Relaxed point defects in Sm4Cd2PtPdO12 (P21/c)

Each is one defect in a periodic cell, named by the atoms that it adds and removes. Nearby atoms may have rearranged, and its site needn't be the most stable one. Unless it was free, the lattice is the bulk crystal's, which may come from another functional.

Cd in place of one Sm atom (Cd9O48Pd4Pt4Sm15, charge -1), loosely relaxed in r2SCAN:
80
Lattice="10.9625 0 0.029 5.4378 5.9051 -7.9413 -5.4378 5.9051 7.9413" pbc="T T T"
O 4.661 5.434 -6.183
O 10.31 5.636 -6.033
Cd 13.53 6.245 -5.99
Sm 8.138 6.311 -5.891
O 12.708 4.537 -4.724
O 7.24 4.705 -4.369
O 12.021 7.82 -4.428
O 6.494 7.854 -4.229
Cd 5.252 6.019 -4.12
Pt 2.717 8.851 -3.955
Cd 11.11 5.863 -3.907
O 9.89 3.989 -3.684
O 9.135 7.101 -3.51
O 4.327 4.065 -3.426
O 3.66 7.271 -3.129
O 1.907 3.402 -2.175
O 1.872 9.335 -2.164
Sm 10.73 2.547 -2.103
O 7.672 3.192 -2.051
Sm 10.703 8.414 -2.083
Sm 8.239 5.466 -1.99
O 7.67 9.153 -2.039
Sm 5.461 2.563 -1.942
Sm 2.955 5.483 -1.866
O 6.033 6.162 -1.904
Sm 5.487 8.449 -1.928
O 11.763 6.325 -1.773
O 10.047 10.197 -0.764
O 9.443 1.123 -0.662
O 10.003 4.242 -0.685
O 4.509 4.173 -0.45
O 9.317 6.997 -0.51
O 4.582 10.033 -0.406
O 3.725 0.975 -0.243
O 3.769 6.898 -0.233
Cd 2.612 2.875 -0.105
Cd 2.612 8.782 -0.124
Pd 5.471 0.026 0.023
Pd 5.485 5.895 0.004
Pt 10.944 5.89 0.036
Cd 8.322 2.882 0.174
Cd 8.371 9.006 0.17
O 6.277 1.851 0.347
O 7.185 4.855 0.266
O 7.206 10.894 0.314
O 6.432 7.666 0.433
O 1.602 4.797 0.575
O 1.622 10.694 0.585
O 0.931 7.521 0.747
O 0.941 1.628 0.76
O -0.844 5.446 1.81
O 4.95 5.624 1.913
Sm 7.984 6.328 1.855
Sm 5.509 9.287 1.943
Sm 5.525 3.343 1.98
Sm 2.752 6.301 2.026
O 3.314 2.682 2.089
Sm 0.213 3.36 2.099
O 3.301 8.589 2.072
Sm 0.267 9.283 2.106
O 9.056 2.402 2.248
O 9.083 8.399 2.195
O 7.326 4.576 3.225
O 6.626 7.759 3.412
O 1.816 4.709 3.538
O 1.061 7.843 3.718
Cd -0.111 5.975 3.857
Pd 2.764 2.959 3.989
Pd 2.764 8.856 3.98
Pt 8.244 8.855 3.985
Cd 5.661 5.824 4.115
O 4.466 3.967 4.258
O 3.708 7.088 4.376
O -1.076 4.031 4.532
O -1.762 7.24 4.735
Sm 2.788 5.531 5.944
Sm -2.438 5.476 6.061
O 0.583 6.181 6.054
O 6.405 6.375 6.147
Pt -5.407 5.908 7.914

Cd in place of one Pd atom (Cd9O48Pd3Pt4Sm16, charge -2), loosely relaxed in r2SCAN:
80
Lattice="10.9625 0 0.029 5.4378 5.9051 -7.9413 -5.4378 5.9051 7.9413" pbc="T T T"
Cd 10.919 5.904 -7.926
O 4.621 5.47 -6.133
Sm 13.428 6.341 -6.081
O 10.267 5.563 -5.852
Sm 8.176 6.326 -5.936
O 12.783 4.604 -4.684
O 12.028 7.779 -4.451
O 7.266 4.718 -4.388
O 6.528 7.808 -4.263
Cd 5.307 5.976 -4.084
Pt 2.719 2.952 -3.971
Pd 8.2 2.952 -3.956
Cd 11.077 5.795 -3.804
O 9.923 3.897 -3.642
O 9.134 7.11 -3.501
O 4.34 4.034 -3.384
O 3.648 7.244 -3.177
O 1.838 3.424 -2.2
O 1.835 9.339 -2.216
O 7.678 3.238 -2.051
Sm 10.703 8.419 -2.108
O 7.658 9.11 -2.054
Sm 10.682 2.502 -2.025
Sm 8.207 5.513 -2.008
Sm 5.503 2.53 -1.937
Sm 2.984 5.453 -1.881
O 5.993 6.168 -1.9
Sm 5.458 8.464 -1.937
O 11.813 6.356 -1.758
O 10.013 4.308 -0.748
O 10.145 10.107 -0.683
O 9.362 7.009 -0.556
O 9.337 1.088 -0.529
O 4.418 9.845 -0.493
O 4.55 4.142 -0.418
O 3.584 1.04 -0.265
O 3.717 6.803 -0.201
Cd 2.564 8.72 -0.169
Cd 2.569 2.9 -0.132
Pt 0 -0.001 0
Pt 0 5.905 0
Pd 5.481 5.905 0.014
Cd 8.398 3.09 0.197
O 7.245 5.006 0.23
Cd 8.394 8.91 0.16
O 7.378 10.77 0.294
O 6.413 7.667 0.448
O 6.545 1.964 0.521
O 1.6 4.8 0.585
O 1.625 10.721 0.558
O 0.817 1.704 0.711
O 0.949 7.502 0.776
O -0.851 5.454 1.786
O 4.97 5.642 1.929
Sm 7.979 6.358 1.909
Sm 5.505 3.346 1.964
Sm 2.756 6.296 2.036
Sm 5.459 9.277 1.967
O 3.304 2.7 2.082
Sm 0.259 3.39 2.136
O 3.284 8.57 2.08
Sm 0.281 9.307 2.054
O 9.129 2.471 2.243
O 9.124 8.386 2.229
O 7.314 4.565 3.205
O 6.623 7.775 3.413
O 1.829 4.7 3.531
O 1.039 7.912 3.672
Cd -0.115 6.014 3.831
Pt -2.719 2.952 3.97
Pd 2.763 2.952 3.985
Cd 5.656 5.833 4.114
O 4.434 4.002 4.292
O 3.697 7.092 4.418
O -1.065 4.03 4.478
O -1.821 7.205 4.712
O 0.692 6.244 5.881
Sm 2.785 5.484 5.964
Sm -2.464 5.469 6.109
O 6.343 6.339 6.161

Cd in place of one Pd atom (Cd9O48Pd3Pt4Sm16, charge -1, atomic moments summing to 0.9 μB), relaxed in r2SCAN:
80
Lattice="10.9625 0 0.029 5.4378 5.9051 -7.9413 -5.4378 5.9051 7.9413" pbc="T T T"
O 4.62 5.475 -6.142
Sm 13.432 6.361 -6.063
O 10.294 5.569 -5.879
Sm 8.166 6.323 -5.912
O 12.777 4.59 -4.7
O 12.031 7.776 -4.451
O 7.261 4.714 -4.385
O 6.534 7.801 -4.275
Cd 5.306 5.973 -4.081
Pt 2.719 2.952 -3.971
Pd 8.2 2.952 -3.956
Cd 11.082 5.794 -3.806
O 9.921 3.907 -3.661
O 9.143 7.109 -3.509
O 4.334 4.04 -3.387
O 3.647 7.243 -3.185
O 1.848 3.414 -2.196
O 1.834 9.329 -2.214
Sm 10.703 8.417 -2.106
O 7.659 9.112 -2.053
Sm 10.681 2.511 -2.035
O 7.688 3.237 -2.05
Sm 8.207 5.516 -2.003
Sm 5.508 2.564 -1.941
Sm 2.98 5.46 -1.88
O 5.993 6.164 -1.899
Sm 5.452 8.457 -1.94
O 11.804 6.351 -1.761
O 10.017 4.307 -0.746
O 10.121 10.134 -0.676
O 9.365 7.017 -0.551
O 9.339 1.086 -0.53
O 4.418 9.857 -0.494
O 4.547 4.141 -0.415
O 3.613 1.036 -0.254
O 3.72 6.808 -0.203
Cd 2.567 8.72 -0.164
Cd 2.578 2.901 -0.126
Pt 0 0 0
Cd 5.481 -0.001 0.015
Pt 0 5.905 0
Pd 5.481 5.905 0.014
Cd 8.396 3.09 0.192
O 7.242 5.001 0.232
Cd 8.384 8.908 0.154
O 7.35 10.774 0.282
O 6.415 7.669 0.444
O 6.545 1.952 0.522
O 1.598 4.792 0.58
O 1.624 10.724 0.559
O 0.841 1.676 0.705
O 0.945 7.503 0.775
O -0.842 5.459 1.79
O 4.97 5.645 1.928
Sm 7.982 6.349 1.908
Sm 5.511 3.353 1.968
Sm 2.756 6.293 2.031
Sm 5.453 9.244 1.97
O 3.304 2.697 2.081
Sm 0.26 3.392 2.134
O 3.274 8.571 2.079
Sm 0.282 9.298 2.064
O 9.129 2.48 2.242
O 9.114 8.395 2.224
O 7.315 4.566 3.213
O 6.628 7.769 3.416
O 1.82 4.701 3.538
O 1.041 7.902 3.69
Cd -0.12 6.015 3.834
Pt -2.719 2.952 3.97
Pd 2.763 2.952 3.985
Cd 5.656 5.836 4.11
O 4.429 4.009 4.303
O 3.701 7.095 4.414
O -1.068 4.033 4.479
O -1.814 7.219 4.728
Sm 2.796 5.487 5.941
O 0.667 6.239 5.908
Sm -2.468 5.449 6.091
O 6.344 6.334 6.171

Cd in place of one Pt atom (Cd9O48Pd4Pt3Sm16, charge -2), relaxed in r2SCAN:
80
Lattice="10.9625 0 0.029 5.4378 5.9051 -7.9413 -5.4378 5.9051 7.9413" pbc="T T T"
O 10.347 5.653 -6.028
Sm 13.474 6.31 -6.043
O 4.522 5.375 -5.932
Sm 8.135 6.334 -5.935
O 12.727 4.574 -4.694
O 12.077 7.747 -4.522
O 7.285 4.724 -4.385
O 6.499 7.832 -4.235
Cd 5.316 5.938 -4.017
Cd 11.058 5.823 -3.85
O 9.923 3.924 -3.678
O 9.142 7.104 -3.501
O 4.281 4.038 -3.263
O 3.632 7.235 -3.176
O 1.851 3.403 -2.185
O 1.883 9.297 -2.179
O 7.603 3.272 -2.082
Sm 10.705 8.428 -2.075
O 7.581 9.111 -2.079
Sm 10.679 2.48 -2.036
Sm 8.225 5.497 -2.01
Sm 5.446 2.52 -1.913
O 6.034 6.174 -1.886
Sm 5.429 8.453 -1.944
Sm 2.935 5.471 -1.846
O 11.761 6.332 -1.786
O 9.93 10.023 -0.763
O 10.015 4.28 -0.715
O 9.177 1.162 -0.606
O 9.31 6.95 -0.509
O 4.548 4.145 -0.394
O 4.604 10.025 -0.41
O 3.804 1.029 -0.303
O 3.779 6.91 -0.252
Cd 2.636 2.908 -0.116
Cd 2.642 8.786 -0.11
Cd 0 0.001 -0.001
Pt 0.001 5.902 -0.002
Pd 5.482 5.903 0.013
Cd 8.323 3.019 0.131
Cd 8.327 8.899 0.143
O 7.186 4.896 0.278
O 7.168 10.783 0.325
O 6.366 1.781 0.436
O 6.418 7.66 0.421
O 1.654 4.855 0.533
O 1.795 10.651 0.617
O 0.949 7.526 0.736
O 1.04 1.78 0.797
O -0.798 5.474 1.811
O 4.929 5.632 1.911
Sm 8.03 6.336 1.872
Sm 5.515 9.286 1.936
Sm 5.535 3.352 1.967
Sm 2.737 6.31 2.035
O 3.385 2.695 2.106
Sm 0.257 3.378 2.103
O 3.356 8.537 2.102
Sm 0.283 9.328 2.05
O 9.08 2.509 2.203
O 9.113 8.404 2.211
O 7.33 4.571 3.201
O 6.679 7.77 3.289
O 1.821 4.701 3.527
O 1.035 7.886 3.696
Cd -0.096 5.983 3.876
Pd 2.763 2.951 3.984
Pt 8.244 2.951 3.997
Cd 5.648 5.867 4.041
Pt -2.719 8.855 3.969
Pd 2.76 8.857 3.981
O 4.461 3.978 4.267
O 3.674 7.083 4.401
O -1.116 4.06 4.549
O -1.765 7.231 4.72
Sm 2.836 5.471 5.958
O 6.439 6.433 5.955
Sm -2.514 5.498 6.075
O 0.624 6.155 6.051
Pd 0.047 5.904 7.953

Pd in place of one O atom (Cd8O47Pd5Pt4Sm16, charge +2), loosely relaxed in r2SCAN:
80
Lattice="10.9625 0 0.029 5.4378 5.9051 -7.9413 -5.4378 5.9051 7.9413" pbc="T T T"
Pd 10.901 5.891 -7.876
O 4.836 5.443 -6.118
Sm 13.683 6.163 -6.133
O 10.224 5.541 -6.023
Sm 8.078 6.374 -5.957
Pd 11.126 7.241 -5.053
O 12.748 4.504 -4.812
O 7.316 4.736 -4.333
O 6.631 7.763 -4.313
Cd 5.353 5.974 -4.038
Pt 13.5 8.785 -4.033
Pd 8.169 2.927 -3.9
O 9.934 3.778 -3.693
O 9.486 7.155 -3.638
O 4.321 4.071 -3.388
Cd 11.361 5.271 -3.313
O 3.578 7.198 -3.292
O 1.797 3.488 -2.249
O 1.823 9.339 -2.24
O 7.759 9.042 -2.075
Sm 5.404 2.565 -1.994
O 7.653 3.238 -1.968
Sm 8.222 5.523 -2.018
Sm 5.49 8.518 -1.995
Sm 10.692 8.482 -2.035
Sm 10.619 2.446 -1.937
O 6.036 6.228 -1.914
Sm 3.081 5.533 -1.828
O 11.898 6.46 -1.647
O 10.021 4.333 -0.751
O 10.041 10.19 -0.675
O 9.354 6.992 -0.537
O 4.534 10.103 -0.506
O 9.29 1.035 -0.447
O 4.571 4.217 -0.416
O 3.815 1.085 -0.279
O 3.835 7.053 -0.317
Cd 2.57 2.927 -0.183
Cd 2.567 8.792 -0.18
Pt 0.018 5.917 0.041
Pd 5.503 6.036 -0.02
Cd 8.318 3.057 0.203
Cd 8.385 8.917 0.169
O 7.173 4.962 0.256
O 7.162 10.75 0.268
O 6.445 7.746 0.378
O 1.708 10.769 0.453
O 1.626 4.821 0.611
O 0.901 1.696 0.664
O 0.967 7.516 0.798
O 6.457 1.628 0.95
Sm 5.424 3.736 1.804
O -0.806 5.438 1.827
O 4.914 5.938 1.897
Sm 8.057 6.351 1.88
O 3.309 2.775 2.01
Sm 5.418 9.182 1.961
Sm 0.216 3.358 2.139
Sm 2.663 6.331 2.097
O 3.169 8.606 2.107
Sm 0.355 9.263 2.115
O 9.025 2.446 2.175
O 9.17 8.41 2.22
O 7.241 4.564 3.138
O 6.7 7.742 3.332
O 1.784 4.658 3.615
O 1.016 7.844 3.783
Pd 2.848 2.961 3.939
Cd -0.137 5.945 3.919
Pt 8.255 8.851 3.976
Cd 5.675 5.9 4.103
O 4.481 4.051 4.225
O -1.14 3.976 4.443
O 3.662 7.076 4.468
O -1.788 7.232 4.745
Sm 2.786 5.451 5.95
Sm -2.474 5.479 6.08
O 0.632 6.238 6.132
O 6.356 6.372 6.149
Pt -5.394 5.908 7.918

Pd in place of one O atom (Cd8O47Pd5Pt4Sm16, charge +4), loosely relaxed in r2SCAN:
80
Lattice="10.9625 0 0.029 5.4378 5.9051 -7.9413 -5.4378 5.9051 7.9413" pbc="T T T"
O 4.728 5.455 -6.128
O 10.43 5.58 -6.054
Sm 8.196 6.176 -5.902
Sm 13.62 6.228 -5.75
O 12.608 4.473 -4.749
O 12.122 7.775 -4.701
O 7.171 4.635 -4.297
O 6.474 7.82 -4.172
Cd 5.351 5.983 -4.035
Pd 8.194 8.74 -3.952
Cd 11.05 5.864 -3.888
Pt 2.714 8.861 -3.947
O 9.785 3.982 -3.693
O 4.2 4.157 -3.486
O 9.124 7.029 -3.506
O 3.571 7.183 -3.197
Sm 10.749 2.599 -2.151
Sm 5.266 2.694 -2.157
O 1.934 3.374 -2.165
O 1.79 9.339 -2.214
Sm 8.205 5.464 -1.973
Sm 10.665 8.393 -2
O 7.616 9.008 -2.031
O 7.631 3.048 -1.901
O 5.969 6.101 -1.853
Sm 5.402 8.381 -1.906
Sm 2.903 5.489 -1.776
O 11.753 6.354 -1.824
Pd 7.644 1.329 -0.774
O 10.017 4.323 -0.794
O 9.971 10.27 -0.798
O 9.3 7.001 -0.482
O 9.576 1.504 -0.36
O 4.597 4.077 -0.347
O 4.487 10.009 -0.328
O 3.792 0.94 -0.212
O 3.759 6.933 -0.196
Cd 2.547 8.761 -0.193
Cd 2.629 2.82 -0.119
Pt 10.956 0.045 0.024
Pt 10.95 5.9 -0.012
Pd 5.494 11.768 -0.01
Pd 5.456 5.909 0.053
Cd 8.289 9.047 0.141
O 7.476 11.299 0.119
O 7.179 4.971 0.263
O 1.652 4.81 0.484
O 6.378 7.709 0.46
O 1.556 10.696 0.475
Cd 8.625 3.495 0.668
O 0.904 7.538 0.688
O 1.058 1.524 0.81
O -0.853 5.358 1.741
Sm 7.991 6.442 1.874
Sm 5.4 3.445 2.019
O 4.891 5.677 1.969
Sm 2.668 6.336 1.998
Sm 5.313 9.153 2.027
O 3.266 2.578 2.095
Sm 0.419 3.319 2.083
O 3.079 8.666 2.107
Sm 0.264 9.255 2.07
O 9.022 8.501 2.159
O 9.245 2.423 2.376
O 7.358 4.555 3.145
O 1.822 4.64 3.532
O 6.581 7.753 3.453
O 0.976 7.792 3.714
Cd -0.185 5.902 3.841
Pd 2.68 8.795 4.044
Pt 8.186 8.854 3.971
Cd 5.733 5.794 4.11
O 4.488 3.877 4.215
O 3.701 7.067 4.372
O -1.152 4.062 4.686
O -1.814 7.221 4.706
Sm 2.948 5.211 5.553
Sm -2.545 5.49 6.107
O 0.67 6.382 6.104
O 6.293 6.388 6.162

Pd in place of one O atom (Cd8O47Pd5Pt4Sm16, charge +3, atomic moments summing to 0.9 μB), loosely relaxed in r2SCAN:
80
Lattice="10.9625 0 0.029 5.4378 5.9051 -7.9413 -5.4378 5.9051 7.9413" pbc="T T T"
O 4.715 5.454 -6.124
O 10.414 5.59 -6.03
Sm 8.197 6.181 -5.907
Sm 13.606 6.249 -5.786
O 12.622 4.477 -4.776
O 12.117 7.775 -4.687
O 7.169 4.638 -4.301
O 6.479 7.811 -4.173
Cd 5.336 5.985 -4.036
Cd 11.062 5.852 -3.881
Pd 8.191 8.743 -3.947
Pt 2.713 8.864 -3.944
O 9.782 3.984 -3.705
O 4.202 4.146 -3.479
O 9.129 7.036 -3.506
O 3.571 7.194 -3.176
Sm 10.746 2.596 -2.166
O 1.922 3.39 -2.177
O 1.768 9.352 -2.224
Sm 5.268 2.671 -2.144
Sm 8.2 5.473 -1.978
Sm 10.659 8.397 -2.008
O 7.614 9.004 -2.023
O 7.634 3.074 -1.919
O 5.959 6.09 -1.853
Sm 5.391 8.385 -1.887
Sm 2.908 5.485 -1.78
O 11.759 6.363 -1.816
Pd 7.681 1.361 -0.806
O 10.013 4.336 -0.815
O 9.974 10.268 -0.807
O 9.299 7.009 -0.482
O 9.613 1.547 -0.354
O 4.599 4.064 -0.342
O 4.471 9.903 -0.338
O 3.772 0.952 -0.191
O 3.749 6.889 -0.176
Cd 2.531 8.734 -0.207
Cd 2.614 2.816 -0.133
Pd 5.512 0.022 0.021
Pt 10.964 0.046 0.026
Pt 10.945 5.901 -0.009
Pd 5.458 5.891 0.055
O 7.503 11.334 0.095
Cd 8.29 9.063 0.15
O 7.194 4.973 0.254
O 1.642 4.802 0.49
O 6.388 7.694 0.458
O 1.562 10.684 0.479
Cd 8.638 3.497 0.669
O 0.904 7.525 0.71
O 1.059 1.523 0.824
O -0.86 5.353 1.741
Sm 7.984 6.443 1.873
Sm 5.397 3.423 2.014
O 4.901 5.655 1.975
Sm 2.677 6.328 2.004
Sm 5.296 9.177 1.986
O 3.253 2.594 2.099
Sm 0.422 3.316 2.091
O 3.076 8.654 2.105
Sm 0.272 9.263 2.07
O 9.031 8.491 2.158
O 9.254 2.423 2.384
O 7.353 4.544 3.127
O 6.574 7.756 3.434
O 1.816 4.642 3.538
O 0.973 7.793 3.712
Cd -0.191 5.908 3.848
Pd 2.68 8.796 4.037
Pt 8.183 8.852 3.964
Cd 5.75 5.786 4.125
O 4.484 3.882 4.21
O 3.7 7.06 4.368
O -1.148 4.066 4.682
O -1.827 7.216 4.714
Sm 2.925 5.213 5.566
O 0.664 6.393 6.099
Sm -2.512 5.466 6.15
O 6.32 6.402 6.167

Pd in place of one O atom (Cd8O47Pd5Pt4Sm16, charge +1, atomic moments summing to 0.9 μB), loosely relaxed in r2SCAN:
80
Lattice="10.9625 0 0.029 5.4378 5.9051 -7.9413 -5.4378 5.9051 7.9413" pbc="T T T"
Pd 10.912 5.917 -7.894
Sm 13.648 6.199 -6.193
O 4.777 5.425 -6.129
O 10.333 5.62 -5.994
Sm 8.16 6.372 -5.92
Pd 11.348 7.266 -4.93
O 12.77 4.517 -4.813
O 7.316 4.737 -4.341
O 6.579 7.794 -4.273
Cd 5.342 5.98 -4.066
Pt 13.496 8.765 -4.023
Pd 8.179 2.931 -3.916
O 9.95 3.77 -3.729
O 9.316 7.137 -3.617
O 4.339 4.059 -3.392
Cd 11.351 5.253 -3.288
O 3.618 7.224 -3.255
O 1.801 3.495 -2.246
O 1.823 9.332 -2.228
Sm 10.683 8.457 -2.064
O 7.723 9.059 -2.067
Sm 10.63 2.427 -1.972
Sm 5.428 2.557 -1.958
O 7.665 3.246 -1.995
Sm 8.194 5.549 -2.028
Sm 5.454 8.531 -1.994
O 6.005 6.223 -1.914
Sm 3.097 5.529 -1.843
O 11.912 6.456 -1.632
O 10.031 4.334 -0.795
O 10.049 10.181 -0.7
O 9.361 6.997 -0.557
O 9.308 1.034 -0.475
O 4.549 4.217 -0.413
O 4.526 10.087 -0.439
O 3.798 1.073 -0.266
O 3.814 7.032 -0.292
Cd 2.542 2.913 -0.174
Cd 2.544 8.787 -0.165
Pt 0.009 5.911 0.04
Pd 5.495 6.023 -0.01
Cd 8.334 3.069 0.176
O 7.172 4.964 0.249
Cd 8.393 8.912 0.163
O 7.165 10.755 0.236
O 6.453 7.728 0.406
O 1.692 10.753 0.514
O 1.604 4.808 0.626
O 0.902 1.672 0.71
O 6.439 1.721 0.691
O 0.953 7.501 0.827
Sm 5.414 3.664 1.794
O -0.849 5.431 1.807
O 4.928 5.885 1.906
Sm 8.012 6.34 1.899
Sm 5.439 9.226 1.947
O 3.287 2.772 2.024
Sm 2.688 6.322 2.083
O 3.2 8.603 2.096
Sm 0.341 9.267 2.125
O 9.021 2.445 2.169
Sm 0.199 3.368 2.171
O 9.158 8.39 2.222
O 7.219 4.535 3.137
O 6.68 7.749 3.363
O 1.808 4.706 3.605
O 1.02 7.865 3.793
Cd -0.135 5.979 3.881
Pd 2.81 2.964 3.953
Pt -2.706 8.852 3.951
Cd 5.677 5.862 4.117
O 4.473 4.018 4.219
O -1.06 4.051 4.485
O 3.675 7.075 4.459
O -1.787 7.244 4.76
Sm 2.765 5.451 5.93
Sm -2.432 5.455 6.065
O 0.608 6.221 6.102
O 6.385 6.365 6.163
Pt -5.39 5.897 7.926

Pd in place of one Sm atom (Cd8O48Pd5Pt4Sm15, charge +1), loosely relaxed in r2SCAN:
80
Lattice="10.9625 0 0.029 5.4378 5.9051 -7.9413 -5.4378 5.9051 7.9413" pbc="T T T"
O 4.526 5.453 -6.138
O 10.302 5.623 -5.992
Sm 8.137 6.274 -5.932
Pd 13.682 6.26 -5.545
O 12.177 7.613 -4.811
O 12.775 4.586 -4.738
O 7.26 4.682 -4.406
O 6.465 7.915 -4.195
Cd 5.438 5.957 -4.025
Pt 13.651 8.759 -4.037
Cd 11.023 5.914 -3.907
Pd 8.22 8.875 -3.927
O 9.879 3.992 -3.652
O 3.394 6.892 -3.685
O 4.375 4.054 -3.446
O 9.127 7.137 -3.403
O 1.847 9.2 -2.25
O 1.97 3.358 -2.168
Sm 10.772 2.56 -2.096
O 7.655 3.175 -2.071
Sm 5.445 2.567 -1.963
O 7.731 9.245 -1.98
Sm 2.887 5.448 -1.877
Sm 8.292 5.438 -1.916
O 6.103 6.231 -1.894
Sm 10.609 8.427 -1.91
Sm 5.603 8.515 -1.885
O 11.686 6.298 -1.807
O 9.483 1.197 -0.712
O 9.953 10.256 -0.72
O 9.996 4.195 -0.606
O 4.493 4.235 -0.476
O 3.834 7.009 -0.47
O 9.262 6.976 -0.384
O 4.715 10.037 -0.318
O 3.697 0.848 -0.24
Cd 2.631 8.816 -0.154
Cd 2.671 2.825 -0.103
Pt 10.919 0.022 0.038
Pt 10.929 5.874 0.042
Pd 5.484 5.952 -0.022
Pd 5.523 0.09 0.107
Cd 8.22 2.798 0.148
O 6.117 1.983 0.281
O 7.137 4.85 0.309
Cd 8.268 9.211 0.298
O 1.643 4.803 0.489
O 6.451 7.728 0.452
O 1.532 10.659 0.595
O 7.406 11.309 0.582
O 0.907 7.555 0.663
O 0.956 1.609 0.761
Sm 8.032 6.353 1.824
Sm 5.491 3.426 1.934
O -0.791 5.445 1.85
O 4.893 5.698 1.882
Sm 0.253 3.354 2.044
Sm 2.681 6.31 2.005
O 3.256 8.586 2.045
Sm 5.417 9.24 1.989
O 9.056 2.305 2.135
O 3.301 2.648 2.111
Sm 0.269 9.251 2.11
O 9.089 8.425 2.183
O 7.38 4.576 3.262
O 6.65 7.778 3.431
O 1.831 4.704 3.513
O 1.096 7.773 3.659
Cd -0.107 5.897 3.933
Pt -2.673 8.873 3.939
Pd 2.764 8.839 3.971
Cd 5.663 5.821 4.091
O 4.554 3.881 4.241
O 3.745 7.102 4.358
O -1.158 3.931 4.584
O -1.79 7.22 4.714
Sm 2.816 5.637 5.94
Sm -2.491 5.431 6.016
O 0.611 6.187 6.109
O 6.365 6.309 6.198

Pd in place of one Cd atom (Cd7O48Pd5Pt4Sm16, charge +2), loosely relaxed in r2SCAN:
80
Lattice="10.9625 0 0.029 5.4378 5.9051 -7.9413 -5.4378 5.9051 7.9413" pbc="T T T"
Pt 5.455 5.922 -7.862
Sm 13.477 6.329 -6.08
O 10.351 5.608 -6.036
O 4.723 5.559 -5.936
Sm 8.167 6.308 -5.935
O 12.731 4.575 -4.74
O 12.127 7.733 -4.58
O 7.123 4.795 -4.37
O 6.41 7.737 -4.263
Pt 2.75 3.01 -3.995
Pd 5.386 5.939 -3.962
Pt 2.777 8.813 -4.012
Pd 8.15 2.966 -3.927
Cd 11.078 5.856 -3.875
Pd 8.177 8.811 -3.949
O 9.851 3.995 -3.638
O 9.164 7.104 -3.498
O 4.404 4.153 -3.417
O 3.746 7.119 -3.309
O 1.907 3.404 -2.192
O 1.935 9.232 -2.197
O 7.647 9.118 -2.052
Sm 10.727 2.537 -2.048
O 7.628 3.229 -2.033
Sm 8.314 5.489 -1.981
O 6.049 6.178 -2.012
Sm 10.714 8.455 -2.018
Sm 5.448 2.506 -1.924
Sm 5.455 8.495 -1.933
Sm 2.899 5.485 -1.844
O 11.754 6.359 -1.792
O 10.037 4.266 -0.708
O 10.039 10.165 -0.595
O 9.342 1.081 -0.472
O 9.345 7.002 -0.509
O 4.538 4.139 -0.444
O 4.529 10.053 -0.436
O 3.764 0.984 -0.284
O 3.773 6.914 -0.286
Cd 2.637 2.877 -0.121
Cd 2.611 8.793 -0.106
Pt 0.006 5.904 -0.002
Pd 5.473 5.892 -0.037
Pd 5.473 11.799 0.005
Cd 8.331 3.027 0.127
Cd 8.303 8.909 0.138
O 7.188 4.916 0.267
O 7.194 10.816 0.261
O 6.394 1.758 0.42
O 6.396 7.652 0.426
O 1.645 4.818 0.525
O 1.632 10.714 0.577
O 0.96 1.661 0.715
O 0.957 7.513 0.751
O -0.816 5.461 1.796
O 4.988 5.652 1.878
Sm 8.014 6.315 1.899
Sm 5.503 3.32 1.951
Sm 2.733 6.3 2.01
Sm 5.471 9.248 1.973
O 3.308 2.662 2.089
Sm 0.259 3.385 2.073
O 3.259 8.606 2.1
Sm 0.244 9.269 2.068
O 9.085 2.528 2.155
O 9.069 8.438 2.183
O 7.325 4.54 3.3
O 1.806 4.672 3.522
O 6.684 7.781 3.479
O 1.017 7.874 3.726
Cd -0.103 5.972 3.858
Cd 5.625 5.829 4.093
O 4.402 3.962 4.281
O 3.7 7.147 4.42
O -1.078 4.027 4.522
O -1.775 7.264 4.714
Sm -2.489 5.47 6.038
Sm 2.793 5.497 5.974
O 0.595 6.151 6.044
O 6.259 6.266 6.199

Pd in place of one Cd atom (Cd7O48Pd5Pt4Sm16, charge +1, atomic moments summing to 1 μB), loosely relaxed in r2SCAN:
80
Lattice="10.9625 0 0.029 5.4378 5.9051 -7.9413 -5.4378 5.9051 7.9413" pbc="T T T"
Pt 5.46 5.917 -7.86
O 10.341 5.616 -6.029
Sm 13.486 6.342 -6.042
O 4.727 5.561 -5.933
Sm 8.151 6.313 -5.907
O 12.75 4.589 -4.713
O 12.087 7.755 -4.559
O 7.241 4.713 -4.364
O 6.422 7.753 -4.266
Pt 2.749 2.987 -3.992
Pd 5.389 5.929 -3.972
Cd 11.071 5.856 -3.868
Pd 8.172 8.824 -3.949
O 9.901 3.966 -3.65
O 9.148 7.101 -3.501
O 4.417 4.106 -3.445
O 3.663 7.196 -3.28
O 1.906 3.396 -2.191
O 1.894 9.281 -2.179
O 7.628 9.125 -2.052
Sm 10.728 2.521 -2.044
O 7.665 3.199 -2.045
Sm 8.29 5.468 -2.009
O 6.038 6.168 -2.029
Sm 5.427 8.475 -1.959
Sm 10.702 8.452 -2.02
Sm 5.472 2.522 -1.939
Sm 2.916 5.491 -1.896
O 11.76 6.36 -1.788
O 10.034 4.266 -0.71
O 10.038 10.162 -0.593
O 9.345 1.081 -0.456
O 4.538 4.136 -0.462
O 9.329 6.993 -0.519
O 4.536 10.056 -0.439
O 3.767 0.992 -0.269
O 3.758 6.903 -0.303
Cd 2.638 2.889 -0.12
Pd 5.461 5.891 -0.052
Cd 2.611 8.79 -0.105
Pt 10.961 5.906 0.027
Pd 5.477 11.806 0.015
Cd 8.333 3.029 0.135
Cd 8.302 8.912 0.133
O 7.179 4.914 0.237
O 7.194 10.819 0.296
O 6.4 1.762 0.435
O 6.386 7.654 0.406
O 1.629 4.815 0.538
O 1.636 10.712 0.596
O 0.961 1.664 0.718
O 0.944 7.525 0.752
O -0.825 5.463 1.797
O 4.968 5.649 1.857
Sm 8 6.322 1.871
Sm 5.501 3.334 1.952
Sm 2.727 6.295 2.012
Sm 5.497 9.26 1.966
O 3.309 2.674 2.092
Sm 0.243 3.377 2.08
O 3.311 8.573 2.085
Sm 0.256 9.28 2.108
O 9.062 2.546 2.178
O 9.074 8.433 2.179
O 7.296 4.58 3.253
O 6.674 7.777 3.449
O 1.793 4.672 3.521
O 1.063 7.841 3.707
Cd -0.106 5.97 3.862
Pt 8.248 2.946 3.98
Pd 2.766 8.843 3.995
Cd 5.629 5.833 4.089
O 4.407 3.97 4.292
O 3.736 7.082 4.439
O -1.109 4.048 4.532
O -1.766 7.255 4.719
Sm 2.807 5.498 5.978
Sm -2.486 5.485 6.057
O 0.607 6.163 6.054
O 6.281 6.278 6.209
